Relaxed structures from a DFT study of the reaction SiH3CH3(g) → SiH2CH3* + H* (dissociative adsorption) at two neighbouring rebonded atoms at a step's foot (bare Ge and bare Ge) on otherwise H-covered Si(001)-2×1 with rebonded SB steps

They can include metastable forms and reference structures, such as a clean host or a free molecule. Learned potentials proposed many of the starting structures, and made any amorphous part.

A slab (CGe2H96Si203), relaxed in r2SCAN+rVV10 with the first 128 atoms held:
302
Lattice="15.3748 0 0 0 30.7495 0 0 0 27.5" pbc="T T F"
H 1.922 0.789 6
H 5.766 0.789 6
H 9.609 0.789 6
H 13.453 0.789 6
H 1.922 3.055 6
H 5.766 3.055 6
H 9.609 3.055 6
H 13.453 3.055 6
H 1.922 4.633 6
H 5.766 4.633 6
H 9.609 4.633 6
H 13.453 4.633 6
H 1.922 6.899 6
H 5.766 6.899 6
H 9.609 6.899 6
H 13.453 6.899 6
H 1.922 8.476 6
H 5.766 8.476 6
H 9.609 8.476 6
H 13.453 8.476 6
H 1.922 10.742 6
H 5.766 10.742 6
H 9.609 10.742 6
H 13.453 10.742 6
H 1.922 12.32 6
H 5.766 12.32 6
H 9.609 12.32 6
H 13.453 12.32 6
H 1.922 14.586 6
H 5.766 14.586 6
H 9.609 14.586 6
H 13.453 14.586 6
H 1.922 16.164 6
H 5.766 16.164 6
H 9.609 16.164 6
H 13.453 16.164 6
H 1.922 18.43 6
H 5.766 18.43 6
H 9.609 18.43 6
H 13.453 18.43 6
H 1.922 20.007 6
H 5.766 20.007 6
H 9.609 20.007 6
H 13.453 20.007 6
H 1.922 22.273 6
H 5.766 22.273 6
H 9.609 22.273 6
H 13.453 22.273 6
H 1.922 23.851 6
H 5.766 23.851 6
H 9.609 23.851 6
H 13.453 23.851 6
H 1.922 26.117 6
H 5.766 26.117 6
H 9.609 26.117 6
H 13.453 26.117 6
H 1.922 27.695 6
H 5.766 27.695 6
H 9.609 27.695 6
H 13.453 27.695 6
H 1.922 29.961 6
H 5.766 29.961 6
H 9.609 29.961 6
H 13.453 29.961 6
Si 1.922 1.922 6.968
Si 5.766 1.922 6.968
Si 9.609 1.922 6.968
Si 13.453 1.922 6.968
Si 1.922 5.766 6.968
Si 5.766 5.766 6.968
Si 9.609 5.766 6.968
Si 13.453 5.766 6.968
Si 1.922 9.609 6.968
Si 5.766 9.609 6.968
Si 9.609 9.609 6.968
Si 13.453 9.609 6.968
Si 1.922 13.453 6.968
Si 5.766 13.453 6.968
Si 9.609 13.453 6.968
Si 13.453 13.453 6.968
Si 1.922 17.297 6.968
Si 5.766 17.297 6.968
Si 9.609 17.297 6.968
Si 13.453 17.297 6.968
Si 1.922 21.14 6.968
Si 5.766 21.14 6.968
Si 9.609 21.14 6.968
Si 13.453 21.14 6.968
Si 1.922 24.984 6.968
Si 5.766 24.984 6.968
Si 9.609 24.984 6.968
Si 13.453 24.984 6.968
Si 1.922 28.828 6.968
Si 5.766 28.828 6.968
Si 9.609 28.828 6.968
Si 13.453 28.828 6.968
Si 0 1.922 8.327
Si 3.844 1.922 8.327
Si 7.687 1.922 8.327
Si 11.531 1.922 8.327
Si 0 5.766 8.327
Si 3.844 5.766 8.327
Si 7.687 5.766 8.327
Si 11.531 5.766 8.327
Si 0 9.609 8.327
Si 3.844 9.609 8.327
Si 7.687 9.609 8.327
Si 11.531 9.609 8.327
Si 0 13.453 8.327
Si 3.844 13.453 8.327
Si 7.687 13.453 8.327
Si 11.531 13.453 8.327
Si 0 17.297 8.327
Si 3.844 17.297 8.327
Si 7.687 17.297 8.327
Si 11.531 17.297 8.327
Si 0 21.14 8.327
Si 3.844 21.14 8.327
Si 7.687 21.14 8.327
Si 11.531 21.14 8.327
Si 0 24.984 8.327
Si 3.844 24.984 8.327
Si 7.687 24.984 8.327
Si 11.531 24.984 8.327
Si 0 28.828 8.327
Si 3.844 28.828 8.327
Si 7.687 28.828 8.327
Si 11.531 28.828 8.327
Si 0.002 3.843 9.63
Si 3.844 3.844 9.629
Si 7.686 3.843 9.629
Si 11.53 3.843 9.63
Si 3.881 11.528 9.622
Si 7.661 11.527 9.623
Si 11.532 11.526 9.623
Si 15.363 11.526 9.617
Si 3.863 26.911 9.615
Si 7.667 26.911 9.615
Si 11.551 26.911 9.615
Si 15.355 26.911 9.615
Si 3.874 15.38 9.669
Si 7.658 15.382 9.67
Si 11.552 15.38 9.669
Si 15.355 15.382 9.668
Si 3.877 19.219 9.709
Si 7.653 19.219 9.709
Si 11.564 19.219 9.71
Si 15.343 19.219 9.711
Si 3.868 23.057 9.668
Si 7.662 23.057 9.668
Si 11.556 23.057 9.668
Si 15.35 23.057 9.668
Si 0.01 7.713 9.785
Si 3.852 7.716 9.793
Si 7.672 7.713 9.79
Si 11.526 7.716 9.789
Si 3.846 30.719 9.794
Si 7.685 30.719 9.794
Si 11.533 30.719 9.794
Si 15.373 30.719 9.795
Si 1.923 3.843 10.944
Si 5.765 3.845 10.945
Si 9.607 3.841 10.943
Si 13.453 3.838 10.942
Si 1.932 11.496 10.867
Si 9.597 11.496 10.899
Si 1.922 26.94 10.869
Si 9.609 26.942 10.868
Si 5.775 11.565 10.986
Si 13.445 11.587 10.953
Si 1.926 15.38 10.953
Si 9.605 15.381 10.955
Si 1.923 19.218 11.006
Si 9.608 19.223 11.003
Si 1.922 23.056 10.953
Si 9.609 23.06 10.951
Si 5.765 26.858 10.957
Si 13.453 26.858 10.957
Si 5.767 15.415 11.082
Si 13.455 15.438 11.066
Si 5.765 23.011 11.072
Si 13.453 23.011 11.072
Si 13.46 7.748 11.218
Si 1.926 7.756 11.231
Si 9.601 7.751 11.22
Si 5.764 19.219 11.173
Si 13.454 19.222 11.173
Si 1.922 30.679 11.234
Si 5.765 30.66 11.245
Si 9.609 30.68 11.234
Si 13.453 30.658 11.245
Si 5.76 7.797 11.254
Si 1.937 13.392 12.16
Si 9.565 13.405 12.185
Si 1.922 25.043 12.161
Si 9.609 25.046 12.16
Si 13.47 13.483 12.336
Si 1.925 17.268 12.303
Si 9.602 17.276 12.301
Si 1.922 21.168 12.303
Si 9.608 21.173 12.302
Si 5.765 24.968 12.337
Si 13.453 24.968 12.338
Si 1.923 2.009 12.428
Si 5.766 2.004 12.425
Si 9.607 2.009 12.429
Si 13.453 2.002 12.428
Si 1.925 5.677 12.427
Si 5.765 5.692 12.418
Si 9.603 5.677 12.422
Si 13.456 5.675 12.426
Si 5.794 13.463 12.358
Si 1.938 9.846 12.522
Si 9.41 9.807 12.528
Si 13.526 9.836 12.524
Si 1.922 28.588 12.525
Si 9.609 28.59 12.524
Si 5.823 9.876 12.59
Si 5.766 17.273 12.551
Si 13.456 17.278 12.556
Si 5.765 21.166 12.554
Si 13.453 21.168 12.556
Si 5.765 28.559 12.558
Si 13.453 28.558 12.559
Ge 11.454 10.687 13.453
Si 11.465 13.245 13.545
Si 0 2.636 13.642
Si 3.846 2.639 13.641
Si 7.684 2.641 13.642
Si 11.531 2.64 13.641
Si 0.003 5.046 13.641
Si 3.85 5.05 13.639
Si 7.681 5.053 13.638
Si 11.528 5.052 13.635
Si 0.075 13.14 13.566
Si 3.796 13.12 13.566
Si 7.748 13.106 13.636
Si 0.063 25.304 13.567
Si 3.781 25.304 13.567
Si 7.749 25.309 13.566
Si 11.469 25.308 13.566
Si 0.049 10.644 13.733
Si 3.844 10.613 13.724
Si 0.024 27.802 13.736
Si 3.82 27.802 13.736
Si 7.711 27.805 13.735
Si 11.507 27.805 13.735
Si 0.119 17.182 13.804
Si 3.732 17.178 13.803
Si 7.799 17.202 13.806
Si 11.413 17.212 13.797
Si 0.116 21.257 13.803
Si 3.729 21.256 13.803
Si 7.802 21.269 13.801
Si 11.415 21.269 13.801
Ge 7.672 10.47 14.172
Si 0.722 15.071 14.902
Si 3.143 15.058 14.895
Si 8.37 15.091 14.894
Si 10.789 15.13 14.918
Si 0.712 23.371 14.9
Si 3.133 23.37 14.9
Si 8.398 23.379 14.899
Si 10.819 23.379 14.9
H 0 2.111 15.04
H 3.844 2.113 15.039
H 7.686 2.114 15.039
H 11.531 2.119 15.041
H 3.846 5.576 15.037
H 7.688 5.58 15.036
H 11.53 5.582 15.032
H 15.373 5.574 15.038
Si 0.717 19.22 14.98
Si 3.132 19.217 14.979
Si 8.397 19.237 14.979
Si 10.812 19.24 14.981
H 0.025 10.139 15.138
H 3.794 10.136 15.139
H 0.04 28.294 15.145
H 3.804 28.294 15.145
H 7.727 28.297 15.144
H 11.491 28.296 15.145
H 11.484 10.023 15.224
H 9.38 11.909 16.33
H 0.232 15.066 16.314
H 3.62 15.067 16.311
H 7.914 15.119 16.318
H 11.306 15.104 16.321
H 0.227 23.37 16.314
H 3.617 23.37 16.313
H 7.912 23.376 16.312
H 11.305 23.376 16.313
H 0.222 19.219 16.39
H 3.624 19.219 16.39
H 7.905 19.235 16.389
H 11.312 19.231 16.389
H 9.968 8.886 16.693
Si 10.918 10.017 16.665
C 10.18 11.675 17.034
H 10.937 12.46 16.983
H 12.127 9.716 17.468
H 9.756 11.676 18.041

A slab (CGe2H96Si203), relaxed in r2SCAN+rVV10 with the first 128 atoms held:
302
Lattice="15.3748 0 0 0 30.7495 0 0 0 27.5" pbc="T T F"
H 1.922 0.789 6
H 5.766 0.789 6
H 9.609 0.789 6
H 13.453 0.789 6
H 1.922 3.055 6
H 5.766 3.055 6
H 9.609 3.055 6
H 13.453 3.055 6
H 1.922 4.633 6
H 5.766 4.633 6
H 9.609 4.633 6
H 13.453 4.633 6
H 1.922 6.899 6
H 5.766 6.899 6
H 9.609 6.899 6
H 13.453 6.899 6
H 1.922 8.476 6
H 5.766 8.476 6
H 9.609 8.476 6
H 13.453 8.476 6
H 1.922 10.742 6
H 5.766 10.742 6
H 9.609 10.742 6
H 13.453 10.742 6
H 1.922 12.32 6
H 5.766 12.32 6
H 9.609 12.32 6
H 13.453 12.32 6
H 1.922 14.586 6
H 5.766 14.586 6
H 9.609 14.586 6
H 13.453 14.586 6
H 1.922 16.164 6
H 5.766 16.164 6
H 9.609 16.164 6
H 13.453 16.164 6
H 1.922 18.43 6
H 5.766 18.43 6
H 9.609 18.43 6
H 13.453 18.43 6
H 1.922 20.007 6
H 5.766 20.007 6
H 9.609 20.007 6
H 13.453 20.007 6
H 1.922 22.273 6
H 5.766 22.273 6
H 9.609 22.273 6
H 13.453 22.273 6
H 1.922 23.851 6
H 5.766 23.851 6
H 9.609 23.851 6
H 13.453 23.851 6
H 1.922 26.117 6
H 5.766 26.117 6
H 9.609 26.117 6
H 13.453 26.117 6
H 1.922 27.695 6
H 5.766 27.695 6
H 9.609 27.695 6
H 13.453 27.695 6
H 1.922 29.961 6
H 5.766 29.961 6
H 9.609 29.961 6
H 13.453 29.961 6
Si 1.922 1.922 6.968
Si 5.766 1.922 6.968
Si 9.609 1.922 6.968
Si 13.453 1.922 6.968
Si 1.922 5.766 6.968
Si 5.766 5.766 6.968
Si 9.609 5.766 6.968
Si 13.453 5.766 6.968
Si 1.922 9.609 6.968
Si 5.766 9.609 6.968
Si 9.609 9.609 6.968
Si 13.453 9.609 6.968
Si 1.922 13.453 6.968
Si 5.766 13.453 6.968
Si 9.609 13.453 6.968
Si 13.453 13.453 6.968
Si 1.922 17.297 6.968
Si 5.766 17.297 6.968
Si 9.609 17.297 6.968
Si 13.453 17.297 6.968
Si 1.922 21.14 6.968
Si 5.766 21.14 6.968
Si 9.609 21.14 6.968
Si 13.453 21.14 6.968
Si 1.922 24.984 6.968
Si 5.766 24.984 6.968
Si 9.609 24.984 6.968
Si 13.453 24.984 6.968
Si 1.922 28.828 6.968
Si 5.766 28.828 6.968
Si 9.609 28.828 6.968
Si 13.453 28.828 6.968
Si 0 1.922 8.327
Si 3.844 1.922 8.327
Si 7.687 1.922 8.327
Si 11.531 1.922 8.327
Si 0 5.766 8.327
Si 3.844 5.766 8.327
Si 7.687 5.766 8.327
Si 11.531 5.766 8.327
Si 0 9.609 8.327
Si 3.844 9.609 8.327
Si 7.687 9.609 8.327
Si 11.531 9.609 8.327
Si 0 13.453 8.327
Si 3.844 13.453 8.327
Si 7.687 13.453 8.327
Si 11.531 13.453 8.327
Si 0 17.297 8.327
Si 3.844 17.297 8.327
Si 7.687 17.297 8.327
Si 11.531 17.297 8.327
Si 0 21.14 8.327
Si 3.844 21.14 8.327
Si 7.687 21.14 8.327
Si 11.531 21.14 8.327
Si 0 24.984 8.327
Si 3.844 24.984 8.327
Si 7.687 24.984 8.327
Si 11.531 24.984 8.327
Si 0 28.828 8.327
Si 3.844 28.828 8.327
Si 7.687 28.828 8.327
Si 11.531 28.828 8.327
Si 0.002 3.843 9.63
Si 3.845 3.844 9.629
Si 7.686 3.843 9.629
Si 11.53 3.843 9.63
Si 3.884 11.528 9.622
Si 7.659 11.526 9.621
Si 11.532 11.526 9.623
Si 15.363 11.525 9.616
Si 3.863 26.911 9.615
Si 7.668 26.911 9.615
Si 11.551 26.911 9.615
Si 15.355 26.911 9.615
Si 3.874 15.38 9.669
Si 7.657 15.382 9.668
Si 11.552 15.38 9.669
Si 15.356 15.382 9.667
Si 3.877 19.219 9.71
Si 7.653 19.219 9.709
Si 11.564 19.219 9.71
Si 15.343 19.219 9.711
Si 3.868 23.057 9.668
Si 7.662 23.057 9.668
Si 11.556 23.057 9.668
Si 15.35 23.057 9.669
Si 0.01 7.713 9.786
Si 3.853 7.716 9.794
Si 7.672 7.713 9.791
Si 11.526 7.717 9.79
Si 3.846 30.719 9.794
Si 7.685 30.719 9.794
Si 11.533 30.719 9.795
Si 15.373 30.719 9.795
Si 1.923 3.843 10.944
Si 5.765 3.846 10.945
Si 9.607 3.841 10.943
Si 13.453 3.838 10.942
Si 1.934 11.497 10.865
Si 9.595 11.495 10.897
Si 1.922 26.94 10.869
Si 9.609 26.942 10.868
Si 5.776 11.563 10.989
Si 13.447 11.585 10.953
Si 1.927 15.38 10.953
Si 9.603 15.383 10.951
Si 1.923 19.218 11.006
Si 9.608 19.223 11.004
Si 1.922 23.056 10.953
Si 9.609 23.059 10.951
Si 5.765 26.858 10.957
Si 13.453 26.858 10.957
Si 5.767 15.414 11.082
Si 13.457 15.439 11.063
Si 5.765 23.01 11.072
Si 13.453 23.011 11.072
Si 13.46 7.749 11.221
Si 1.927 7.755 11.23
Si 9.6 7.752 11.221
Si 5.764 19.218 11.173
Si 13.453 19.222 11.173
Si 1.922 30.679 11.234
Si 5.765 30.66 11.245
Si 9.609 30.68 11.234
Si 13.453 30.658 11.245
Si 5.761 7.799 11.257
Si 1.938 13.392 12.16
Si 9.555 13.408 12.176
Si 1.922 25.043 12.161
Si 9.609 25.045 12.16
Si 13.471 13.484 12.331
Si 1.925 17.268 12.304
Si 9.603 17.275 12.302
Si 1.922 21.168 12.304
Si 9.608 21.172 12.302
Si 5.766 24.968 12.337
Si 13.453 24.968 12.338
Si 1.923 2.009 12.428
Si 5.766 2.004 12.425
Si 9.607 2.009 12.429
Si 13.452 2.002 12.428
Si 1.925 5.677 12.428
Si 5.765 5.692 12.418
Si 9.603 5.677 12.422
Si 13.455 5.674 12.427
Si 5.796 13.462 12.36
Si 1.944 9.846 12.517
Si 9.404 9.81 12.529
Si 13.526 9.838 12.531
Si 1.922 28.588 12.525
Si 9.609 28.59 12.524
Si 5.831 9.878 12.598
Si 5.767 17.271 12.552
Si 13.455 17.277 12.557
Si 5.765 21.166 12.554
Si 13.453 21.167 12.556
Si 5.765 28.559 12.558
Si 13.453 28.558 12.559
Ge 11.448 10.694 13.445
Si 11.459 13.247 13.524
Si 0 2.635 13.641
Si 3.847 2.639 13.641
Si 7.684 2.641 13.641
Si 11.531 2.64 13.641
Si 0.003 5.046 13.641
Si 3.85 5.05 13.639
Si 7.681 5.052 13.639
Si 11.527 5.052 13.636
Si 0.075 13.14 13.566
Si 3.797 13.12 13.566
Si 7.749 13.102 13.64
Si 0.063 25.304 13.567
Si 3.782 25.304 13.567
Si 7.75 25.308 13.566
Si 11.469 25.307 13.566
Si 0.056 10.644 13.729
Si 3.847 10.613 13.725
Si 0.024 27.802 13.736
Si 3.82 27.802 13.736
Si 7.711 27.805 13.735
Si 11.507 27.805 13.735
Si 0.119 17.182 13.804
Si 3.732 17.178 13.803
Si 7.8 17.199 13.806
Si 11.413 17.206 13.799
Si 0.116 21.257 13.804
Si 3.729 21.256 13.803
Si 7.802 21.267 13.802
Si 11.415 21.267 13.801
Ge 7.682 10.476 14.187
Si 0.722 15.071 14.902
Si 3.143 15.058 14.896
Si 8.369 15.087 14.894
Si 10.788 15.119 14.916
Si 0.712 23.37 14.9
Si 3.133 23.37 14.9
Si 8.398 23.378 14.9
Si 10.819 23.377 14.9
H 0 2.111 15.04
H 3.845 2.113 15.039
H 7.686 2.113 15.039
H 11.532 2.118 15.04
H 3.845 5.575 15.037
H 7.687 5.579 15.036
H 11.53 5.584 15.033
H 15.373 5.574 15.038
Si 0.717 19.22 14.981
Si 3.132 19.217 14.979
Si 8.398 19.235 14.979
Si 10.812 19.237 14.982
H 0.047 10.133 15.133
H 3.79 10.137 15.14
H 0.039 28.293 15.146
H 3.804 28.294 15.146
H 7.727 28.296 15.145
H 11.491 28.296 15.145
H 11.364 10.072 15.242
H 13.039 12.492 16.199
H 0.229 15.063 16.314
H 3.619 15.068 16.313
H 7.913 15.12 16.318
H 11.312 15.075 16.317
H 0.228 23.37 16.314
H 3.617 23.369 16.313
H 7.913 23.375 16.313
H 11.305 23.374 16.313
H 0.223 19.218 16.39
H 3.624 19.219 16.39
H 7.906 19.234 16.389
H 11.311 19.23 16.39
H 10.098 11.723 16.471
Si 11.261 10.818 16.596
H 13.709 10.992 16.862
C 12.869 11.686 16.916
H 10.994 9.719 17.553
H 12.853 12.125 17.917

A slab (CGe2H96Si203), relaxed in r2SCAN+rVV10 with the first 128 atoms held:
302
Lattice="15.3748 0 0 0 30.7495 0 0 0 27.5" pbc="T T F"
H 1.922 0.789 6
H 5.766 0.789 6
H 9.609 0.789 6
H 13.453 0.789 6
H 1.922 3.055 6
H 5.766 3.055 6
H 9.609 3.055 6
H 13.453 3.055 6
H 1.922 4.633 6
H 5.766 4.633 6
H 9.609 4.633 6
H 13.453 4.633 6
H 1.922 6.899 6
H 5.766 6.899 6
H 9.609 6.899 6
H 13.453 6.899 6
H 1.922 8.476 6
H 5.766 8.476 6
H 9.609 8.476 6
H 13.453 8.476 6
H 1.922 10.742 6
H 5.766 10.742 6
H 9.609 10.742 6
H 13.453 10.742 6
H 1.922 12.32 6
H 5.766 12.32 6
H 9.609 12.32 6
H 13.453 12.32 6
H 1.922 14.586 6
H 5.766 14.586 6
H 9.609 14.586 6
H 13.453 14.586 6
H 1.922 16.164 6
H 5.766 16.164 6
H 9.609 16.164 6
H 13.453 16.164 6
H 1.922 18.43 6
H 5.766 18.43 6
H 9.609 18.43 6
H 13.453 18.43 6
H 1.922 20.007 6
H 5.766 20.007 6
H 9.609 20.007 6
H 13.453 20.007 6
H 1.922 22.273 6
H 5.766 22.273 6
H 9.609 22.273 6
H 13.453 22.273 6
H 1.922 23.851 6
H 5.766 23.851 6
H 9.609 23.851 6
H 13.453 23.851 6
H 1.922 26.117 6
H 5.766 26.117 6
H 9.609 26.117 6
H 13.453 26.117 6
H 1.922 27.695 6
H 5.766 27.695 6
H 9.609 27.695 6
H 13.453 27.695 6
H 1.922 29.961 6
H 5.766 29.961 6
H 9.609 29.961 6
H 13.453 29.961 6
Si 1.922 1.922 6.968
Si 5.766 1.922 6.968
Si 9.609 1.922 6.968
Si 13.453 1.922 6.968
Si 1.922 5.766 6.968
Si 5.766 5.766 6.968
Si 9.609 5.766 6.968
Si 13.453 5.766 6.968
Si 1.922 9.609 6.968
Si 5.766 9.609 6.968
Si 9.609 9.609 6.968
Si 13.453 9.609 6.968
Si 1.922 13.453 6.968
Si 5.766 13.453 6.968
Si 9.609 13.453 6.968
Si 13.453 13.453 6.968
Si 1.922 17.297 6.968
Si 5.766 17.297 6.968
Si 9.609 17.297 6.968
Si 13.453 17.297 6.968
Si 1.922 21.14 6.968
Si 5.766 21.14 6.968
Si 9.609 21.14 6.968
Si 13.453 21.14 6.968
Si 1.922 24.984 6.968
Si 5.766 24.984 6.968
Si 9.609 24.984 6.968
Si 13.453 24.984 6.968
Si 1.922 28.828 6.968
Si 5.766 28.828 6.968
Si 9.609 28.828 6.968
Si 13.453 28.828 6.968
Si 0 1.922 8.327
Si 3.844 1.922 8.327
Si 7.687 1.922 8.327
Si 11.531 1.922 8.327
Si 0 5.766 8.327
Si 3.844 5.766 8.327
Si 7.687 5.766 8.327
Si 11.531 5.766 8.327
Si 0 9.609 8.327
Si 3.844 9.609 8.327
Si 7.687 9.609 8.327
Si 11.531 9.609 8.327
Si 0 13.453 8.327
Si 3.844 13.453 8.327
Si 7.687 13.453 8.327
Si 11.531 13.453 8.327
Si 0 17.297 8.327
Si 3.844 17.297 8.327
Si 7.687 17.297 8.327
Si 11.531 17.297 8.327
Si 0 21.14 8.327
Si 3.844 21.14 8.327
Si 7.687 21.14 8.327
Si 11.531 21.14 8.327
Si 0 24.984 8.327
Si 3.844 24.984 8.327
Si 7.687 24.984 8.327
Si 11.531 24.984 8.327
Si 0 28.828 8.327
Si 3.844 28.828 8.327
Si 7.687 28.828 8.327
Si 11.531 28.828 8.327
Si 0.002 3.843 9.63
Si 3.844 3.844 9.629
Si 7.685 3.844 9.629
Si 11.53 3.843 9.63
Si 3.882 11.528 9.622
Si 7.662 11.526 9.624
Si 11.533 11.527 9.622
Si 15.367 11.527 9.614
Si 3.863 26.911 9.615
Si 7.667 26.911 9.615
Si 11.551 26.911 9.615
Si 15.355 26.911 9.615
Si 3.873 15.38 9.669
Si 7.658 15.382 9.67
Si 11.552 15.38 9.67
Si 15.354 15.382 9.669
Si 3.876 19.219 9.709
Si 7.653 19.22 9.709
Si 11.564 19.219 9.71
Si 15.343 19.219 9.711
Si 3.868 23.057 9.668
Si 7.662 23.057 9.668
Si 11.556 23.057 9.668
Si 15.35 23.057 9.669
Si 0.01 7.712 9.786
Si 3.852 7.717 9.795
Si 7.672 7.713 9.792
Si 11.526 7.716 9.79
Si -0.001 30.718 9.793
Si 3.846 30.719 9.794
Si 7.684 30.718 9.793
Si 11.533 30.719 9.794
Si 1.923 3.843 10.945
Si 5.765 3.845 10.946
Si 9.607 3.838 10.943
Si 13.454 3.837 10.942
Si 1.933 11.496 10.868
Si 9.6 11.495 10.901
Si 13.45 11.592 10.945
Si 1.922 26.94 10.869
Si 9.609 26.941 10.868
Si 5.775 11.566 10.986
Si 1.926 15.38 10.953
Si 9.605 15.381 10.955
Si 1.923 19.218 11.006
Si 9.608 19.223 11.003
Si 1.922 23.056 10.953
Si 9.609 23.059 10.951
Si 5.765 26.858 10.957
Si 13.453 26.857 10.957
Si 5.765 15.417 11.08
Si 13.454 15.439 11.067
Si 5.765 23.011 11.072
Si 13.453 23.011 11.072
Si 1.926 7.757 11.232
Si 9.601 7.751 11.223
Si 13.459 7.751 11.219
Si 5.764 19.22 11.172
Si 13.453 19.222 11.173
Si 1.922 30.678 11.234
Si 5.765 30.659 11.244
Si 9.608 30.676 11.231
Si 13.454 30.655 11.242
Si 5.76 7.801 11.257
Si 1.936 13.392 12.161
Si 9.563 13.405 12.185
Si 1.922 25.043 12.161
Si 9.609 25.045 12.16
Si 13.469 13.482 12.336
Si 1.924 17.268 12.304
Si 9.602 17.276 12.301
Si 1.922 21.168 12.304
Si 9.608 21.173 12.302
Si 5.765 24.968 12.337
Si 13.453 24.967 12.338
Si 1.924 2.008 12.428
Si 5.764 2.003 12.424
Si 9.605 2.003 12.425
Si 13.456 1.997 12.423
Si 1.925 5.678 12.428
Si 5.764 5.693 12.418
Si 9.603 5.675 12.424
Si 13.457 5.675 12.427
Si 5.793 13.465 12.356
Si 1.937 9.847 12.524
Si 9.409 9.808 12.535
Si 13.524 9.845 12.512
Si 1.922 28.588 12.525
Si 9.609 28.588 12.524
Si 5.826 9.882 12.596
Si 5.765 17.274 12.551
Si 13.455 17.278 12.558
Si 5.765 21.167 12.553
Si 13.453 21.168 12.556
Si 5.765 28.558 12.558
Si 13.454 28.557 12.559
Ge 11.458 10.692 13.451
Si 11.462 13.253 13.547
Si 0 2.634 13.642
Si 3.846 2.639 13.642
Si 7.684 2.636 13.64
Si 11.532 2.624 13.632
Si 0.003 5.045 13.642
Si 3.85 5.05 13.64
Si 7.679 5.047 13.637
Si 11.531 5.032 13.628
Si 0.074 13.14 13.567
Si 3.795 13.122 13.565
Si 7.745 13.11 13.634
Si 0.063 25.303 13.567
Si 3.781 25.303 13.567
Si 7.749 25.308 13.566
Si 11.469 25.307 13.566
Si 0.044 10.644 13.731
Si 3.843 10.615 13.725
Si 0.024 27.802 13.736
Si 3.82 27.802 13.736
Si 7.711 27.805 13.735
Si 11.507 27.804 13.735
Si 0.118 17.182 13.804
Si 3.731 17.179 13.803
Si 7.798 17.202 13.804
Si 11.411 17.211 13.798
Si 0.116 21.257 13.804
Si 3.729 21.256 13.803
Si 7.801 21.268 13.801
Si 11.415 21.269 13.801
Ge 7.675 10.491 14.183
Si 0.721 15.072 14.903
Si 3.142 15.06 14.895
Si 8.366 15.093 14.893
Si 10.785 15.132 14.925
Si 0.712 23.37 14.901
Si 3.133 23.37 14.9
Si 8.398 23.378 14.899
Si 10.818 23.378 14.9
H 3.845 2.112 15.039
H 7.687 2.111 15.039
H 11.532 2.111 15.035
H 15.373 2.109 15.04
H 11.541 5.533 15.036
H 3.846 5.575 15.038
H 7.685 5.57 15.037
H 15.371 5.573 15.04
Si 0.717 19.22 14.981
Si 3.131 19.217 14.979
Si 8.396 19.237 14.978
Si 10.811 19.24 14.982
H 9.623 7.664 15.084
H 0.012 10.135 15.135
H 3.793 10.138 15.141
H 0.039 28.294 15.146
H 3.804 28.294 15.146
H 7.727 28.297 15.144
H 11.491 28.296 15.144
H 12.648 8.056 15.235
H 11.436 10.136 15.272
Si 11.613 8.782 16.006
C 9.977 7.922 16.084
H 0.232 15.067 16.315
H 3.619 15.069 16.312
H 7.905 15.124 16.315
H 11.302 15.105 16.326
H 0.228 23.37 16.314
H 3.617 23.37 16.313
H 7.913 23.376 16.312
H 11.304 23.376 16.313
H 0.222 19.219 16.391
H 3.623 19.22 16.39
H 7.904 19.236 16.389
H 11.309 19.233 16.39
H 9.223 8.552 16.557
H 10.075 6.996 16.655
H 12.144 9.201 17.324
